Relaxed structures from a DFT study of B on O's site in HfZrO4 (P21)

They can include metastable forms and reference structures, such as a clean host or a free molecule. Learned potentials proposed many of the starting structures, and made any amorphous part.

A periodic cell (BHf16O63Zr16, charge -3), relaxed in r2SCAN:
96
Lattice="-0.0046 0 10.5321 10.0993 0 5.2652 -0.0023 10.1551 5.266" pbc="T T T"
Zr 1.235 2.574 2.414
Zr 3.894 0.041 2.766
O 2.831 3.407 3.481
O 0.183 6.359 3.84
O 0.193 1.312 3.895
O 5.274 1.302 3.893
O 0.129 3.878 4.148
O 7.895 0.746 4.559
O 2.878 0.766 4.582
O 2.868 5.835 4.583
Hf 3.878 2.562 5.095
Hf 6.236 0.013 5.433
Hf 1.179 0.054 5.4
Hf 1.206 5.091 5.447
O 2.135 8.227 5.879
O 2.217 3.299 6.03
O 7.221 3.264 5.98
O 4.865 6.342 6.442
O 4.852 1.278 6.473
O 9.735 1.286 6.503
O 4.839 3.798 6.675
O 2.153 0.736 7.125
O 7.15 0.646 7.231
O 2.16 5.766 7.222
O 7.201 5.767 7.199
Zr 6.212 7.616 7.722
Zr 1.225 7.664 7.702
Zr 6.188 2.544 7.795
Zr 1.209 2.554 7.769
Zr 3.881 0 8.002
Zr 8.937 0.05 8.051
Zr 3.858 5.015 8.135
Zr 8.914 5.074 8.075
O 7.97 3.204 8.587
O 2.934 8.321 8.576
O 7.943 8.305 8.575
O 2.871 3.209 8.73
O 0.169 6.396 9.104
O 5.198 6.353 9.106
O 5.172 1.242 9.151
O 0.153 1.307 9.154
O 5.357 3.85 9.259
O 0.203 8.922 9.29
O 5.32 8.862 9.336
O 0.213 3.85 9.357
O 2.731 0.568 9.588
O 7.915 0.747 9.825
O 7.874 5.817 9.827
O 2.823 5.888 9.817
Hf 3.89 7.638 10.336
Hf 8.923 7.6 10.329
Hf 8.951 2.56 10.375
Hf 3.534 2.142 10.643
Hf 6.192 5.025 10.698
Hf 1.165 5.157 10.713
O 7.298 3.303 11.249
O 2.199 8.402 11.191
O 7.265 8.351 11.215
O 2.303 3.604 11.349
O 5.057 1.278 11.718
O 9.903 1.298 11.748
O 4.86 6.347 11.691
O 9.912 6.348 11.71
O 4.875 8.87 11.889
O 9.882 8.878 11.899
O 4.942 3.822 12.027
O 9.944 3.818 11.986
B 2.363 0.968 12.181
O 7.263 0.681 12.448
O 7.232 5.806 12.454
O 2.15 5.91 12.461
Zr 6.256 2.545 13.016
Zr 6.241 7.618 12.972
Zr 1.175 7.679 12.984
Zr 8.935 0.016 13.326
Zr 3.828 5.082 13.301
Zr 8.933 5.106 13.32
O 2.939 8.27 13.806
O 7.956 3.276 13.887
O 7.941 8.329 13.864
O 5.231 6.339 14.361
O 0.169 8.871 14.525
O 5.248 3.815 14.623
O 5.271 8.877 14.552
O 7.899 5.821 15.107
Hf 8.916 2.581 15.644
Hf 3.877 7.615 15.597
Hf 8.933 7.646 15.598
Hf 6.254 10.138 15.932
Hf 6.216 5.073 15.972
Hf 1.105 10.151 16.007
O 7.252 8.332 16.48
O 9.883 6.402 16.997
O 4.87 8.871 17.147
O 9.904 8.93 17.142
O 9.883 3.857 17.156

A periodic cell (BHf16O63Zr16, charge -1), relaxed in r2SCAN:
96
Lattice="-0.0046 0 10.5321 10.0993 0 5.2652 -0.0023 10.1551 5.266" pbc="T T T"
Zr 1.211 2.708 2.399
B 1.519 0.307 2.625
O 2.911 3.258 3.361
O 0.61 1.069 3.628
O 5.259 1.297 3.895
O 0.17 6.327 3.865
O 0.182 3.749 4.078
O 7.881 0.743 4.532
O 2.839 5.837 4.577
O 3.033 0.702 4.768
Hf 3.905 2.549 5.126
Hf 6.217 0.021 5.442
Hf 1.169 5.085 5.465
O 2.208 3.284 5.97
O 7.23 3.293 5.958
O 2.18 8.395 5.959
O 9.832 1.367 6.407
O 4.881 1.306 6.53
O 4.848 6.37 6.481
O 4.875 3.835 6.682
O 2.141 0.662 7.242
O 7.226 0.697 7.17
O 2.15 5.779 7.19
O 7.208 5.822 7.184
Zr 1.184 2.538 7.707
Zr 6.237 2.537 7.735
Zr 6.18 7.658 7.738
Zr 1.181 7.798 7.745
Zr 3.859 0.014 8.102
Zr 3.834 5.102 8.075
Zr 8.895 5.091 8.053
Zr 3.769 10.116 8.116
O 2.906 3.203 8.59
O 7.961 3.235 8.584
O 3.04 8.091 8.574
O 7.924 8.33 8.583
O 0.128 1.293 9.067
O 0.209 6.383 9.141
O 5.236 1.271 9.166
O 5.268 6.339 9.158
O 0.204 3.835 9.302
O 5.25 3.804 9.342
O 5.245 8.902 9.338
O 0.108 8.858 9.381
O 7.98 0.772 9.792
O 7.897 5.755 9.836
O 2.81 0.728 9.94
O 2.897 5.74 9.88
Hf 8.878 7.595 10.328
Hf 3.872 2.537 10.379
Hf 8.85 2.575 10.393
Hf 3.913 7.594 10.376
Hf 6.236 0.032 10.7
Hf 1.143 5.135 10.67
Hf 6.194 5.088 10.715
Hf 1.267 10.102 10.67
Hf 1.071 0.005 10.762
O 2.193 3.293 11.203
O 7.222 3.289 11.225
O 2.191 8.284 11.202
O 7.149 8.295 11.179
O 9.98 1.291 11.588
O 9.911 6.361 11.739
O 4.836 1.277 11.755
O 4.834 6.348 11.771
O 9.693 8.824 11.771
O 4.852 3.817 11.95
O 9.896 3.819 11.938
O 4.832 8.914 11.952
O 7.243 0.765 12.406
O 2.116 5.743 12.48
O 7.2 5.793 12.456
Zr 6.191 2.547 13.033
Zr 1.167 7.627 13.018
Zr 6.228 7.647 12.998
Zr 8.919 0.002 13.297
Zr 8.94 5.138 13.317
Zr 9.008 10.137 13.257
Zr 3.857 5.109 13.356
O 7.916 3.284 13.84
O 2.899 8.309 13.87
O 7.922 8.314 13.862
O 5.228 6.373 14.42
O 5.243 3.844 14.605
O 0.182 8.886 14.569
O 5.239 8.908 14.607
O 7.905 5.813 15.104
Hf 8.891 2.582 15.572
Hf 3.869 7.646 15.644
Hf 8.888 7.62 15.645
Hf 6.212 5.099 15.979
O 7.241 8.401 16.507
O 9.891 6.394 17.011
O 9.874 3.887 17.135
O 4.858 8.909 17.176
O 9.937 8.905 17.208

A periodic cell (BHf16O63Zr16, charge +1), relaxed in r2SCAN:
96
Lattice="-0.0046 0 10.5321 10.0993 0 5.2652 -0.0023 10.1551 5.266" pbc="T T T"
Zr 1.203 2.8 2.423
B 1.752 0.62 3.115
O 2.892 3.348 3.388
O 0.465 1.113 3.684
O 5.138 1.264 3.835
O 0.175 6.341 3.872
O 0.164 3.797 4.072
O 2.694 0.706 4.382
O 7.879 0.749 4.547
O 2.833 5.89 4.558
Hf 3.896 2.586 5.082
Hf 6.196 0.013 5.406
Hf 1.185 5.096 5.454
O 7.225 3.264 5.944
O 2.2 3.283 5.953
O 2.306 8.535 6.038
O 4.822 1.273 6.43
O 10.004 1.315 6.443
O 4.865 6.351 6.467
O 4.85 3.818 6.647
O 2.18 0.702 7.156
O 7.21 0.717 7.164
O 2.164 5.811 7.171
O 7.215 5.794 7.168
Zr 1.191 2.557 7.711
Zr 6.225 2.563 7.711
Zr 6.248 7.613 7.737
Zr 1.212 7.737 7.775
Zr 3.829 10.006 7.937
Zr 3.879 0.014 8.071
Zr 3.852 5.114 8.064
Zr 8.9 5.103 8.06
O 2.901 3.235 8.586
O 7.944 3.239 8.591
O 3.057 8.081 8.563
O 7.958 8.315 8.604
O 0.158 1.263 9.079
O 5.242 1.272 9.107
O 0.208 6.351 9.124
O 5.277 6.338 9.152
O 0.206 3.807 9.297
O 5.257 3.811 9.321
O 5.252 8.905 9.292
O 0.127 8.84 9.391
O 7.987 0.775 9.796
O 7.901 5.796 9.832
O 2.819 0.765 9.891
O 2.891 5.759 9.865
Hf 3.88 2.556 10.356
Hf 8.866 2.594 10.391
Hf 3.908 7.588 10.364
Hf 8.911 7.604 10.376
Hf 6.265 0.015 10.668
Hf 1.15 5.117 10.652
Hf 6.208 5.083 10.702
Hf 1.127 10.06 10.799
O 2.2 3.302 11.211
O 7.237 3.288 11.236
O 2.204 8.307 11.224
O 7.223 8.364 11.208
O 4.847 1.238 11.688
O 9.908 1.279 11.668
O 9.929 6.381 11.741
O 4.852 6.344 11.752
O 4.86 3.799 11.942
O 9.909 3.823 11.925
O 4.854 8.902 11.923
O 9.874 8.894 11.886
O 7.211 0.733 12.424
O 7.22 5.811 12.437
O 2.122 5.735 12.469
Zr 6.192 2.523 13.024
Zr 1.199 7.583 13.033
Zr 6.231 7.634 12.984
Zr 8.885 0.004 13.32
Zr 3.875 5.114 13.337
Zr 8.93 5.105 13.311
Zr 8.897 10.139 13.279
O 7.924 3.255 13.857
O 2.892 8.349 13.888
O 7.927 8.342 13.854
O 5.243 6.364 14.406
O 5.245 3.825 14.594
O 0.201 8.883 14.62
O 5.254 8.903 14.579
O 7.903 5.812 15.083
Hf 8.918 2.558 15.596
Hf 3.899 7.634 15.628
Hf 8.902 7.58 15.634
Hf 1.11 10.152 15.924
Hf 6.221 5.081 15.961
O 7.294 8.399 16.503
O 9.908 6.38 17.004
O 9.829 3.875 17.109
O 4.948 8.859 17.139
O 9.946 8.883 17.265

A periodic cell (BHf16O63Zr16, charge +3), relaxed in r2SCAN:
96
Lattice="-0.0046 0 10.5321 10.0993 0 5.2652 -0.0023 10.1551 5.266" pbc="T T T"
Zr 1.175 2.544 2.6
O 2.888 3.312 3.385
O 0.168 6.328 3.841
O 0.182 1.255 3.895
O 5.258 1.288 3.906
O 0.197 3.805 4.091
O 2.774 0.794 4.491
O 2.823 5.872 4.543
O 7.932 0.739 4.585
Hf 3.891 2.571 5.101
Hf 6.239 0.009 5.449
Hf 1.168 5.093 5.433
O 2.212 3.297 6.002
O 7.323 3.322 5.96
O 2.148 8.359 5.971
O 4.852 1.282 6.477
O 9.984 1.254 6.52
O 4.845 6.365 6.451
O 4.879 3.824 6.618
O 2.17 0.713 7.228
O 7.211 0.717 7.186
O 2.148 5.808 7.185
O 7.207 5.796 7.176
Zr 1.177 2.554 7.722
Zr 6.288 2.576 7.663
Zr 1.165 7.637 7.717
Zr 6.218 7.611 7.738
Zr 3.876 5.136 7.998
Zr 8.923 5.06 8.033
Zr 8.9 0.013 8.093
Zr 3.916 10.098 8.204
O 8.017 3.194 8.571
O 2.92 3.263 8.65
O 2.865 8.315 8.636
O 7.883 8.359 8.611
O 0.183 1.243 9.125
O 0.184 6.363 9.14
O 5.195 6.392 9.127
O 5.216 1.333 9.177
O 5.403 3.924 9.194
O 0.239 3.8 9.346
O 0.185 8.898 9.332
O 5.215 8.89 9.386
O 2.87 5.74 9.849
O 7.898 5.809 9.79
O 7.887 0.723 9.864
O 2.843 0.698 10.112
Hf 4.097 2.737 10.194
Hf 8.867 7.578 10.35
Hf 8.905 2.546 10.382
Hf 3.848 7.584 10.392
Hf 1.088 5.194 10.642
Hf 6.238 5.147 10.707
Hf 1.141 10.145 10.734
O 7.215 3.284 11.222
O 2.176 8.348 11.238
O 7.214 8.335 11.228
O 2.403 2.611 11.394
B 2.922 1.212 11.525
O 9.889 6.349 11.73
O 4.451 1.269 11.805
O 9.88 1.274 11.755
O 4.856 6.378 11.752
O 9.905 3.81 11.94
O 4.862 3.852 11.855
O 9.866 8.886 11.922
O 4.848 8.913 11.968
O 2.145 5.744 12.397
O 7.216 5.793 12.446
O 7.054 0.744 12.463
Zr 6.244 2.615 13.037
Zr 1.167 7.606 13.001
Zr 6.223 7.636 13.016
Zr 8.844 0.015 13.309
Zr 3.854 5.12 13.344
Zr 8.912 5.094 13.319
Zr 3.886 10.151 13.315
O 7.956 3.236 13.883
O 7.925 8.346 13.882
O 2.841 8.385 13.896
O 5.221 6.381 14.408
O 5.255 3.839 14.566
O 0.109 8.85 14.555
O 5.212 8.92 14.604
O 7.903 5.843 15.078
Hf 8.981 2.52 15.642
Hf 3.844 7.644 15.638
Hf 8.901 7.651 15.624
Hf 6.23 5.115 15.947
Hf 0.995 10.043 15.909
Hf 6.218 10.12 15.973
O 7.233 8.394 16.493
O 9.867 6.37 16.985
O 10.091 3.818 17.182
O 4.855 8.897 17.224
O 9.898 8.894 17.207

A periodic cell (BHf16O63Zr16, charge -2, atomic moments summing to 0.7 μB), relaxed in r2SCAN:
96
Lattice="-0.0046 0 10.5321 10.0993 0 5.2652 -0.0023 10.1551 5.266" pbc="T T T"
B 1.765 0.25 2.318
Zr 1.202 2.572 2.453
O 2.915 3.236 3.352
O 0.202 1.343 3.939
O 5.278 1.312 3.917
O 0.193 6.375 3.859
O 0.186 3.856 4.074
O 7.894 0.745 4.535
O 2.873 5.789 4.564
O 2.987 0.716 4.751
Hf 3.901 2.551 5.118
Hf 1.207 0.033 5.391
Hf 6.23 0.023 5.446
Hf 1.177 5.119 5.459
O 2.12 8.25 5.834
O 2.194 3.273 5.964
O 7.228 3.284 5.955
O 9.795 1.361 6.414
O 4.874 1.298 6.522
O 4.858 6.353 6.462
O 4.877 3.824 6.685
O 2.12 0.682 7.232
O 7.223 0.694 7.183
O 2.164 5.769 7.194
O 7.213 5.801 7.187
Zr 6.246 2.533 7.747
Zr 1.177 2.562 7.725
Zr 6.2 7.641 7.727
Zr 1.239 7.826 7.699
Zr 9.046 0.041 8.014
Zr 3.855 0.017 8.074
Zr 3.85 5.102 8.078
Zr 8.933 5.101 8.057
Zr 3.855 10.123 8.102
O 2.904 3.213 8.6
O 7.962 3.253 8.588
O 3.066 8.077 8.568
O 7.931 8.322 8.573
O 0.148 1.318 9.11
O 5.276 6.329 9.145
O 0.226 6.412 9.141
O 5.222 1.27 9.15
O 5.25 3.797 9.346
O 0.212 3.858 9.303
O 0.15 8.914 9.342
O 5.273 8.887 9.347
O 7.906 0.76 9.813
O 7.912 5.779 9.834
O 2.832 0.718 9.881
O 2.904 5.732 9.888
Hf 8.9 7.62 10.325
Hf 3.866 2.529 10.379
Hf 8.928 2.563 10.361
Hf 3.905 7.596 10.375
Hf 1.091 0.002 10.71
Hf 6.23 0.018 10.69
Hf 1.158 5.122 10.694
Hf 6.225 5.069 10.707
O 2.185 3.269 11.231
O 7.231 3.268 11.221
O 2.186 8.337 11.175
O 7.171 8.3 11.182
O 4.846 1.275 11.745
O 9.902 1.299 11.735
O 9.911 6.382 11.738
O 4.86 6.341 11.752
O 9.707 8.87 11.773
O 4.857 3.807 11.946
O 9.911 3.839 11.931
O 4.846 8.906 11.938
O 7.197 0.714 12.442
O 2.143 5.789 12.464
O 7.215 5.788 12.456
Zr 6.222 2.548 13.015
Zr 6.248 7.649 12.988
Zr 1.17 7.661 12.978
Zr 8.92 0.029 13.308
Zr 3.863 5.095 13.337
Zr 8.963 5.16 13.316
O 7.935 3.286 13.841
O 2.915 8.302 13.83
O 7.95 8.32 13.852
O 5.24 6.367 14.397
O 0.173 8.904 14.52
O 5.248 3.844 14.599
O 5.245 8.904 14.583
O 7.919 5.817 15.101
Hf 8.907 2.598 15.589
Hf 3.877 7.62 15.612
Hf 8.918 7.644 15.616
Hf 6.227 5.092 15.973
O 7.234 8.366 16.484
O 9.899 6.397 17.005
O 9.889 3.87 17.151
O 4.844 8.879 17.157
O 9.915 8.922 17.162

A periodic cell (BHf16O63Zr16, atomic moments summing to 0.7 μB), relaxed in r2SCAN:
96
Lattice="-0.0046 0 10.5321 10.0993 0 5.2652 -0.0023 10.1551 5.266" pbc="T T T"
Zr 1.217 2.751 2.405
B 1.531 0.394 2.597
O 2.915 3.268 3.367
O 0.61 1.052 3.588
O 5.246 1.287 3.88
O 0.165 6.322 3.87
O 0.177 3.752 4.083
O 7.887 0.736 4.548
O 2.837 5.837 4.571
O 2.973 0.679 4.696
Hf 3.896 2.545 5.12
Hf 6.216 0.014 5.439
Hf 1.171 5.088 5.467
O 2.179 8.376 5.945
O 2.208 3.284 5.97
O 7.232 3.277 5.962
O 9.891 1.33 6.425
O 4.869 1.294 6.509
O 4.852 6.364 6.477
O 4.868 3.827 6.675
O 2.151 0.671 7.238
O 7.216 0.695 7.181
O 2.154 5.795 7.189
O 7.205 5.811 7.183
Zr 1.183 2.544 7.713
Zr 6.227 2.55 7.733
Zr 6.2 7.642 7.734
Zr 1.174 7.772 7.733
Zr 3.87 0.01 8.098
Zr 3.837 5.099 8.07
Zr 8.89 5.09 8.057
Zr 3.826 10.124 8.094
O 2.904 3.209 8.594
O 7.955 3.23 8.595
O 2.996 8.174 8.596
O 7.93 8.325 8.592
O 0.139 1.277 9.071
O 0.197 6.376 9.134
O 5.243 1.272 9.161
O 5.252 6.35 9.151
O 0.204 3.824 9.306
O 5.25 3.811 9.338
O 5.246 8.909 9.32
O 0.125 8.86 9.389
O 7.99 0.771 9.797
O 7.887 5.767 9.833
O 2.822 0.728 9.936
O 2.883 5.77 9.866
Hf 8.881 7.591 10.346
Hf 3.877 2.546 10.375
Hf 8.846 2.59 10.406
Hf 3.897 7.605 10.37
Hf 6.242 0.027 10.698
Hf 1.143 5.135 10.661
Hf 6.186 5.098 10.712
Hf 1.242 10.093 10.723
O 2.2 3.307 11.199
O 7.22 3.301 11.236
O 2.189 8.288 11.229
O 7.165 8.31 11.191
O 9.976 1.291 11.591
O 9.905 6.358 11.739
O 4.836 1.27 11.756
O 4.828 6.354 11.765
O 9.73 8.833 11.812
O 4.851 3.817 11.946
O 9.895 3.817 11.941
O 4.838 8.91 11.944
O 7.24 0.768 12.41
O 2.109 5.728 12.482
O 7.196 5.798 12.455
Zr 6.198 2.558 13.031
Zr 1.173 7.61 13.028
Zr 6.221 7.64 12.999
Zr 8.93 5.128 13.322
Zr 8.947 10.129 13.271
Zr 3.86 5.109 13.352
O 7.923 3.274 13.858
O 2.901 8.315 13.872
O 7.923 8.328 13.864
O 5.228 6.366 14.417
O 5.242 3.832 14.605
O 0.182 8.877 14.586
O 5.244 8.905 14.605
O 7.899 5.819 15.102
Hf 8.903 2.565 15.588
Hf 3.872 7.633 15.639
Hf 8.898 7.614 15.647
Hf 6.214 5.088 15.973
Hf 1.094 10.136 15.976
O 7.251 8.405 16.508
O 9.893 6.388 17.01
O 9.862 3.879 17.131
O 4.865 8.903 17.18
O 9.939 8.9 17.228
Zr 8.903 10.151 18.571

A periodic cell (BHf16O63Zr16, charge +2, atomic moments summing to 0.7 μB), relaxed in r2SCAN:
96
Lattice="-0.0046 0 10.5321 10.0993 0 5.2652 -0.0023 10.1551 5.266" pbc="T T T"
Zr 1.184 2.822 2.394
B 1.806 0.698 3.232
O 2.897 3.306 3.377
O 0.504 1.134 3.718
O 5.158 1.27 3.849
O 0.163 6.332 3.869
O 0.172 3.797 4.047
O 2.703 0.663 4.401
O 2.825 5.879 4.545
O 7.889 0.744 4.558
Hf 3.905 2.599 5.1
Hf 6.207 0.011 5.427
Hf 1.178 5.086 5.438
O 7.225 3.263 5.938
O 2.197 3.277 5.95
O 2.282 8.506 6.03
O 4.825 1.274 6.44
O 10.043 1.322 6.449
O 4.859 6.348 6.459
O 4.849 3.818 6.634
O 2.18 0.703 7.172
O 7.222 0.723 7.169
O 2.162 5.808 7.163
O 7.205 5.786 7.161
Zr 1.186 2.558 7.716
Zr 6.231 2.567 7.707
Zr 6.26 7.596 7.727
Zr 1.207 7.67 7.743
Zr 3.952 10.042 7.967
Zr 3.884 0.01 8.081
Zr 3.86 5.106 8.054
Zr 8.889 5.104 8.055
O 2.903 3.238 8.586
O 7.952 3.234 8.591
O 2.995 8.184 8.579
O 7.946 8.314 8.607
O 0.159 1.255 9.081
O 5.253 1.274 9.122
O 0.192 6.346 9.107
O 5.254 6.351 9.141
O 0.204 3.804 9.29
O 5.258 3.819 9.305
O 5.253 8.909 9.296
O 0.175 8.859 9.371
O 8.008 0.763 9.803
O 2.869 5.793 9.839
O 7.886 5.806 9.821
O 2.825 0.764 9.905
Hf 3.887 2.558 10.342
Hf 8.87 2.594 10.391
Hf 3.889 7.602 10.356
Hf 8.899 7.598 10.374
Hf 1.145 5.121 10.636
Hf 6.272 0.011 10.664
Hf 6.197 5.092 10.694
Hf 1.107 10.045 10.861
O 2.2 3.3 11.204
O 7.236 3.288 11.23
O 7.23 8.372 11.219
O 2.201 8.303 11.256
O 4.825 1.241 11.711
O 9.891 1.274 11.692
O 4.838 6.35 11.744
O 9.921 6.37 11.729
O 4.859 3.802 11.925
O 9.908 3.818 11.912
O 4.856 8.902 11.928
O 9.908 8.899 11.908
O 7.189 0.73 12.431
O 7.209 5.809 12.43
O 2.103 5.702 12.469
Zr 6.201 2.542 13.011
Zr 1.198 7.562 13.041
Zr 6.224 7.63 12.988
Zr 8.869 0.005 13.327
Zr 3.87 5.104 13.327
Zr 8.913 5.095 13.303
Zr 8.899 10.136 13.283
O 7.937 8.352 13.848
O 7.926 3.253 13.857
O 2.881 8.353 13.896
O 5.232 6.36 14.396
O 5.243 3.826 14.582
O 0.184 8.871 14.614
O 5.252 8.9 14.586
O 7.898 5.826 15.072
Hf 8.92 2.551 15.596
Hf 3.887 7.626 15.625
Hf 8.913 7.591 15.616
Hf 6.222 5.086 15.946
Hf 1.108 10.132 15.892
O 7.297 8.396 16.494
O 9.907 6.381 16.988
O 9.822 3.882 17.1
O 4.949 8.859 17.148
O 9.933 8.873 17.27

A periodic cell (BHf16O63Zr16, charge -3), relaxed in r2SCAN:
96
Lattice="-0.0046 0 10.5321 10.0993 0 5.2652 -0.0023 10.1551 5.266" pbc="T T T"
O 2.267 0.712 1.838
Zr 1.115 2.549 2.504
Zr 3.87 0.02 2.816
O 2.921 3.233 3.353
B 0.254 1.242 3.891
O 5.272 1.279 3.868
O 0.186 6.421 3.873
O 0.165 3.952 4.052
O 2.973 0.631 4.61
O 7.912 0.73 4.559
O 2.853 5.828 4.567
Hf 3.858 2.513 5.086
Hf 1.123 0.014 5.423
Hf 6.232 0.027 5.45
Hf 1.17 5.101 5.441
O 2.243 3.344 5.976
O 7.238 3.271 5.954
O 2.2 8.328 5.952
O 9.932 1.272 6.39
O 4.847 1.276 6.47
O 4.844 6.345 6.454
O 4.894 3.806 6.691
O 2.156 0.748 7.167
O 7.208 0.769 7.15
O 2.154 5.799 7.204
O 7.206 5.819 7.173
Zr 1.166 2.547 7.726
Zr 6.233 7.639 7.732
Zr 6.269 2.531 7.758
Zr 1.173 7.627 7.75
Zr 3.855 0.025 8.034
Zr 8.982 0.035 8.112
Zr 3.86 5.07 8.056
Zr 8.919 5.131 8.084
O 2.887 3.246 8.586
O 7.86 3.4 8.648
O 2.911 8.306 8.592
O 7.953 8.313 8.604
O 0.208 1.283 9.146
O 5.178 1.28 9.098
O 0.17 6.288 9.113
O 5.224 6.34 9.1
O 0.194 3.801 9.325
O 5.285 8.877 9.325
O 5.202 3.817 9.364
O 0.21 8.743 9.353
O 2.847 0.734 9.791
O 7.734 0.832 9.786
O 2.843 5.818 9.828
O 7.885 5.884 9.848
Hf 9.014 2.479 10.29
Hf 3.887 7.615 10.346
Hf 3.851 2.538 10.362
Hf 8.945 7.663 10.367
Hf 1.188 0.017 10.711
Hf 6.201 0.01 10.695
Hf 6.248 5.047 10.7
Hf 1.171 5.066 10.702
O 2.199 3.312 11.163
O 2.22 8.271 11.244
O 7.261 8.379 11.247
O 7.226 3.301 11.266
O 4.868 1.288 11.713
O 4.861 6.343 11.713
O 9.887 6.357 11.733
O 9.811 1.282 11.869
O 4.844 3.809 11.95
O 9.96 3.827 11.933
O 4.87 8.892 11.924
O 9.951 8.882 11.917
O 7.167 0.669 12.472
O 2.137 5.752 12.478
O 7.196 5.782 12.471
Zr 6.249 2.546 12.972
Zr 1.184 7.642 12.977
Zr 6.237 7.627 12.994
Zr 8.921 0.035 13.341
Zr 3.853 5.06 13.337
Zr 8.912 5.058 13.314
O 7.956 3.221 13.869
O 2.891 8.329 13.868
O 7.917 8.258 13.908
O 5.232 6.346 14.389
O 5.245 3.81 14.607
O 0.2 8.926 14.579
O 5.235 8.895 14.584
O 7.903 5.763 15.108
Hf 8.938 2.546 15.645
Hf 3.873 7.624 15.623
Hf 8.908 7.587 15.623
Hf 6.214 5.062 15.977
O 7.236 8.361 16.493
O 9.914 6.36 17.001
O 9.839 3.838 17.172
O 4.841 8.873 17.195
O 9.899 8.886 17.193

A periodic cell (BHf16O63Zr16, charge -1), relaxed in r2SCAN:
96
Lattice="-0.0046 0 10.5321 10.0993 0 5.2652 -0.0023 10.1551 5.266" pbc="T T T"
O 2.143 0.639 1.927
Zr 0.926 2.302 2.656
O 2.81 3.236 3.393
O 5.202 1.261 3.863
O 0.186 6.392 3.859
O 0.173 3.908 4.119
O 2.802 0.731 4.544
O 7.873 0.759 4.537
O 2.853 5.847 4.585
Hf 3.805 2.539 5.084
Hf 6.179 0.043 5.421
Hf 1.122 0.019 5.459
Hf 1.19 5.122 5.456
O 2.18 3.302 6.001
O 7.23 3.291 5.978
O 2.265 8.346 5.958
O 9.908 1.195 6.359
O 4.801 1.293 6.474
O 4.857 6.384 6.461
O 4.855 3.844 6.693
O 2.166 0.716 7.199
O 7.142 0.794 7.158
O 2.157 5.778 7.217
O 7.204 5.817 7.185
Zr 6.249 7.638 7.722
Zr 1.179 2.556 7.772
Zr 6.222 2.613 7.757
Zr 1.21 7.609 7.76
Zr 3.859 10.153 8.04
Zr 3.904 0.042 8.06
Zr 3.858 5.093 8.086
Zr 8.917 5.109 8.066
O 2.892 3.239 8.63
O 2.962 8.281 8.571
O 7.95 8.337 8.604
O 7.807 3.421 8.715
O 0.208 1.271 9.147
O 0.187 6.305 9.131
O 5.237 6.353 9.116
B 9.669 1.13 9.224
O 5.339 1.274 9.159
O 0.249 8.785 9.304
O 5.266 8.89 9.324
O 0.175 3.8 9.367
O 5.173 3.832 9.374
O 2.908 0.74 9.828
O 8.289 0.668 9.785
O 2.836 5.807 9.856
O 7.886 5.87 9.859
Hf 8.952 7.625 10.332
Hf 3.841 2.557 10.419
Hf 3.875 7.611 10.357
Hf 8.954 2.742 10.465
Hf 6.307 0.014 10.697
Hf 6.213 5.072 10.695
Hf 1.187 5.015 10.754
O 2.203 8.323 11.216
O 2.181 3.272 11.257
O 7.149 3.273 11.264
O 7.337 8.479 11.286
O 4.866 1.27 11.735
O 4.859 6.351 11.71
O 9.899 6.354 11.736
O 9.882 1.335 11.845
O 10.012 8.812 11.834
O 4.874 8.898 11.909
O 4.83 3.809 11.976
O 9.936 3.868 11.993
O 7.229 0.73 12.407
O 2.149 5.801 12.477
O 7.193 5.775 12.451
Zr 6.208 2.554 13.019
Zr 1.202 7.644 12.98
Zr 6.195 7.586 12.984
Zr 8.792 9.967 13.026
Zr 8.94 0.043 13.338
Zr 3.791 5.014 13.356
Zr 8.899 5.109 13.368
O 7.929 3.249 13.881
O 7.931 8.186 13.857
O 2.917 8.351 13.858
O 5.217 6.325 14.381
O 5.21 3.793 14.627
O 0.215 8.91 14.554
O 5.293 8.898 14.567
O 7.895 5.789 15.127
Hf 8.917 2.55 15.649
Hf 3.911 7.636 15.605
Hf 8.967 7.611 15.61
Hf 1.225 10.143 15.934
Hf 6.203 5.081 15.974
O 7.282 8.378 16.478
O 9.909 6.34 17
O 4.935 8.937 17.154
O 9.914 8.898 17.189
O 9.837 3.756 17.251
